Relaxed crystal structures

K3Nb3O6(BO3)2 (P-62m), relaxed in r2SCAN+rVV10:
{"group": "P-62m", "cell": {"a": 8.808, "c": 3.889}, "sites": [["K", "3g", 0.595, 0, 0.5], ["Nb", "3f", 0.2462, 0, 0], ["B", "2c", "1/3", "2/3", 0], ["O", "3g", 0.2644, 0, 0.5], ["O", "3f", 0.8206, 0, 0], ["O", "6j", 0.5032, 0.1885, 0]]}

K8(BO3)2(O2) (C2/m), relaxed in r2SCAN+rVV10:
{"group": "C2/m", "cell": {"a": 7.028, "b": 8.909, "c": 10.458, "beta": 104.42}, "sites": [["K", "8j", 0.3823, 0.3017, 0.1461], ["K", "4h", 0, 0.2134, 0.5], ["K", "4i", 0.2815, 0, 0.3059], ["B", "4i", 0.7261, 0, 0.32], ["O", "4i", 0.9251, 0, 0.3253], ["O", "8j", 0.6287, 0.1367, 0.3161], ["O", "4i", 0.1015, 0, 0.0469]]}

K2NiB2S5 (P2/c), relaxed in r2SCAN:
{"group": "P2/c", "cell": {"a": 4.991, "b": 6.722, "c": 16.402, "beta": 112.31}, "sites": [["K", "4g", 0.5443, 0.6058, 0.1193], ["Ni", "2a", 0, 0, 0], ["B", "4g", 0.0178, 0.1463, 0.1556], ["S", "2e", 0, 0.2841, 0.25], ["S", "4g", 0.0601, 0.8895, 0.1358], ["S", "4g", 0.9936, 0.294, 0.0615]]}

K5BP2Cl2 (Cmmm), relaxed in r2SCAN+rVV10:
{"group": "Cmmm", "cell": {"a": 7.608, "b": 16.545, "c": 4.839}, "sites": [["K", "2c", 0.5, 0, 0.5], ["K", "4j", 0, 0.1076, 0.5], ["K", "4i", 0, 0.318, 0], ["B", "2a", 0, 0, 0], ["P", "4g", 0.2323, 0, 0], ["Cl", "4f", 0.25, 0.25, 0.5]]}

K5BN2Cl2 (Immm), relaxed in r2SCAN:
{"group": "Immm", "cell": {"a": 8.076, "b": 4.095, "c": 15.108}, "sites": [["K", "2b", 0, 0.5, 0.5], ["K", "8m", 0.291, 0, 0.375], ["B", "2a", 0, 0, 0], ["N", "4e", 0.1678, 0, 0], ["Cl", "4j", 0.5, 0, 0.2005]]}

RbK2BN2 (I4/mmm), relaxed in r2SCAN:
{"group": "I4/mmm", "cell": {"a": 4.591, "c": 11.552}, "sites": [["Rb", "2a", 0, 0, 0], ["K", "4d", 0, 0.5, 0.25], ["B", "2b", 0, 0, 0.5], ["N", "4e", 0, 0, 0.3831]]}
